Relaxed structures: P4/nmm BiOBr(001) on P42/nmc HgI2(001)

5 cells of BiOBr(001) on 4 of HgI2(001), with [2-10] along [100]; the film is strained by +0.3% and +0.3% in the plane and +0.0% along its normal. The learned potential PET-MAD placed the film on the substrate, for up to three pairs of terminations. DFT then relaxed up to 6 Å on each side of the interface, with the rest of the substrate held and the rest of the film rigid, and the same atoms of each slab alone.

The interface (30 Bi, 30 Br, 16 Hg, 32 I and 30 O atoms), relaxed in r2SCAN+rVV10:
138
Lattice="8.8052 0 0 0 8.8052 0 0 0 60.48" pbc="T T F"
I 2.215 -0.001 6.608
I 6.618 -0.001 6.608
I 2.215 4.402 6.608
I 6.618 4.402 6.608
Hg 0.015 4.395 8.379
Hg 4.417 4.395 8.379
Hg 0.015 8.798 8.379
Hg 4.417 8.798 8.379
I 0.012 2.2 10.144
I 4.414 2.2 10.144
I 0.012 6.602 10.144
I 4.414 6.602 10.144
I 2.201 0 12.791
I 6.604 0 12.791
I 2.201 4.403 12.791
I 6.604 4.403 12.791
Hg 2.201 2.201 14.561
Hg 6.604 2.201 14.561
Hg 2.201 6.604 14.561
Hg 6.604 6.604 14.561
I 0 2.201 16.331
I 4.403 2.201 16.331
I 0 6.604 16.331
I 4.403 6.604 16.331
I 2.201 0 19.077
I 6.604 0 19.077
I 2.201 4.403 19.077
I 6.604 4.403 19.077
Hg 0 0 20.847
Hg 4.403 0 20.847
Hg 0 4.403 20.847
Hg 4.403 4.403 20.847
I 0 2.201 22.617
I 4.403 2.201 22.617
I 0 6.604 22.617
I 4.403 6.604 22.617
I 2.191 4.402 25.281
I 6.612 4.429 25.282
I 2.169 8.802 25.272
I 6.59 0.02 25.354
Hg 2.67 2.165 26.983
Hg 7.083 2.244 27.03
Hg 1.721 6.585 26.997
Hg 6.132 6.579 27.045
I 4.778 2.571 28.736
I 0.414 2.039 28.786
I 8.416 6.369 28.792
I 3.972 6.901 28.759
Br 3.86 1.133 32.036
Br 7.373 2.948 32.003
Br 2.134 4.691 31.962
Br 5.702 6.451 32.023
Br 0.387 8.245 32.026
Bi 6.535 0.296 33.579
Bi 1.252 2.055 33.567
Bi 4.772 3.819 33.567
Bi 8.294 5.578 33.565
Bi 3.006 7.342 33.57
O 2.128 0.294 34.808
O 8.291 1.179 34.809
O 5.648 2.058 34.807
O 3.006 2.935 34.805
O 0.367 3.82 34.805
O 6.534 4.697 34.803
O 3.894 5.572 34.806
O 1.254 6.459 34.807
O 7.417 7.339 34.808
O 4.773 8.216 34.81
Bi 3.89 1.177 36.044
Bi 7.415 2.94 36.043
Bi 2.13 4.697 36.042
Bi 5.65 6.457 36.043
Bi 0.369 8.219 36.045
Br 6.532 0.294 37.584
Br 1.249 2.055 37.584
Br 4.771 3.816 37.584
Br 8.293 5.577 37.584
Br 3.01 7.339 37.584
Br 3.891 1.179 40.15
Br 7.413 2.94 40.15
Br 2.13 4.701 40.15
Br 5.652 6.462 40.15
Br 0.369 8.223 40.15
Bi 6.53 0.297 41.696
Bi 1.247 2.058 41.696
Bi 4.769 3.819 41.696
Bi 8.291 5.58 41.696
Bi 3.008 7.342 41.696
O 2.128 0.297 42.943
O 8.291 1.177 42.941
O 5.65 2.058 42.943
O 3.008 2.938 42.941
O 0.367 3.82 42.943
O 6.53 4.699 42.941
O 3.889 5.581 42.943
O 1.247 6.46 42.941
O 7.411 7.342 42.943
O 4.769 8.221 42.941
Bi 3.892 1.179 44.186
Bi 7.414 2.94 44.186
Bi 2.131 4.701 44.186
Bi 5.653 6.462 44.186
Bi 0.37 8.223 44.186
Br 6.532 0.294 45.733
Br 1.249 2.055 45.733
Br 4.771 3.816 45.733
Br 8.293 5.577 45.733
Br 3.01 7.339 45.733
Br 3.891 1.179 48.299
Br 7.413 2.94 48.299
Br 2.13 4.701 48.299
Br 5.652 6.462 48.299
Br 0.369 8.223 48.299
Bi 6.521 0.298 49.827
Bi 1.238 2.059 49.827
Bi 4.76 3.82 49.827
Bi 8.282 5.581 49.827
Bi 2.999 7.342 49.827
O 2.121 0.296 51.069
O 8.286 1.176 51.066
O 5.643 2.058 51.069
O 3.002 2.937 51.066
O 0.36 3.819 51.069
O 6.524 4.699 51.066
O 3.882 5.58 51.069
O 1.241 6.46 51.066
O 7.404 7.341 51.069
O 4.763 8.221 51.066
Bi 3.884 1.176 52.304
Bi 7.406 2.937 52.304
Bi 2.123 4.699 52.304
Bi 5.645 6.46 52.304
Bi 0.362 8.22 52.304
Br 6.523 0.295 53.889
Br 1.24 2.056 53.889
Br 4.762 3.817 53.889
Br 8.284 5.578 53.889
Br 3.001 7.339 53.889

The strained slab of P4/nmm BiOBr(001) alone (30 Bi, 30 Br and 30 O atoms), relaxed in r2SCAN+rVV10:
90
Lattice="8.8052 0 0 0 8.8052 0 0 0 35.84" pbc="T T F"
Br 3.892 1.179 6.969
Br 7.414 2.942 6.97
Br 2.131 4.7 6.969
Br 5.653 6.464 6.971
Br 0.369 8.225 6.971
Bi 6.533 0.303 8.558
Bi 1.25 2.063 8.558
Bi 4.772 3.824 8.558
Bi 8.294 5.585 8.558
Bi 3.009 7.346 8.557
O 2.129 0.302 9.794
O 8.293 1.182 9.793
O 5.652 2.063 9.794
O 3.011 2.944 9.793
O 0.369 3.824 9.794
O 6.532 4.705 9.793
O 3.889 5.585 9.794
O 1.248 6.464 9.793
O 7.412 7.345 9.795
O 4.771 8.227 9.794
Bi 3.889 1.185 11.034
Bi 7.412 2.945 11.034
Bi 2.129 4.706 11.035
Bi 5.65 6.467 11.035
Bi 0.368 8.228 11.035
Br 6.535 0.301 12.567
Br 1.252 2.063 12.567
Br 4.774 3.824 12.567
Br 8.296 5.585 12.567
Br 3.013 7.346 12.567
Br 3.894 1.186 15.132
Br 7.416 2.947 15.132
Br 2.133 4.708 15.132
Br 5.655 6.469 15.132
Br 0.372 8.23 15.132
Bi 6.533 0.304 16.679
Bi 1.25 2.066 16.679
Bi 4.772 3.827 16.679
Bi 8.294 5.588 16.679
Bi 3.011 7.349 16.679
O 2.131 0.305 17.925
O 8.294 1.184 17.923
O 5.653 2.066 17.925
O 3.011 2.945 17.923
O 0.37 3.827 17.925
O 6.533 4.706 17.923
O 3.892 5.588 17.925
O 1.25 6.467 17.923
O 7.414 7.349 17.925
O 4.772 8.228 17.923
Bi 3.895 1.186 19.169
Bi 7.417 2.947 19.169
Bi 2.134 4.708 19.169
Bi 5.656 6.47 19.169
Bi 0.373 8.23 19.169
Br 6.535 0.301 20.716
Br 1.252 2.063 20.716
Br 4.774 3.824 20.716
Br 8.296 5.585 20.716
Br 3.013 7.346 20.716
Br 3.894 1.186 23.282
Br 7.416 2.947 23.282
Br 2.133 4.708 23.282
Br 5.655 6.469 23.282
Br 0.372 8.23 23.282
Bi 6.524 0.305 24.809
Bi 1.241 2.066 24.809
Bi 4.763 3.827 24.809
Bi 8.285 5.588 24.809
Bi 3.002 7.349 24.809
O 8.289 1.183 26.049
O 3.006 2.945 26.049
O 6.528 4.706 26.049
O 1.244 6.467 26.049
O 4.767 8.228 26.049
O 2.124 0.304 26.051
O 5.646 2.065 26.051
O 0.363 3.826 26.051
O 3.885 5.587 26.051
O 7.407 7.348 26.051
Bi 3.887 1.183 27.287
Bi 7.409 2.945 27.287
Bi 2.126 4.706 27.287
Bi 5.648 6.467 27.287
Bi 0.365 8.228 27.287
Br 6.526 0.302 28.871
Br 1.243 2.063 28.871
Br 4.765 3.824 28.871
Br 8.287 5.585 28.871
Br 3.004 7.346 28.871
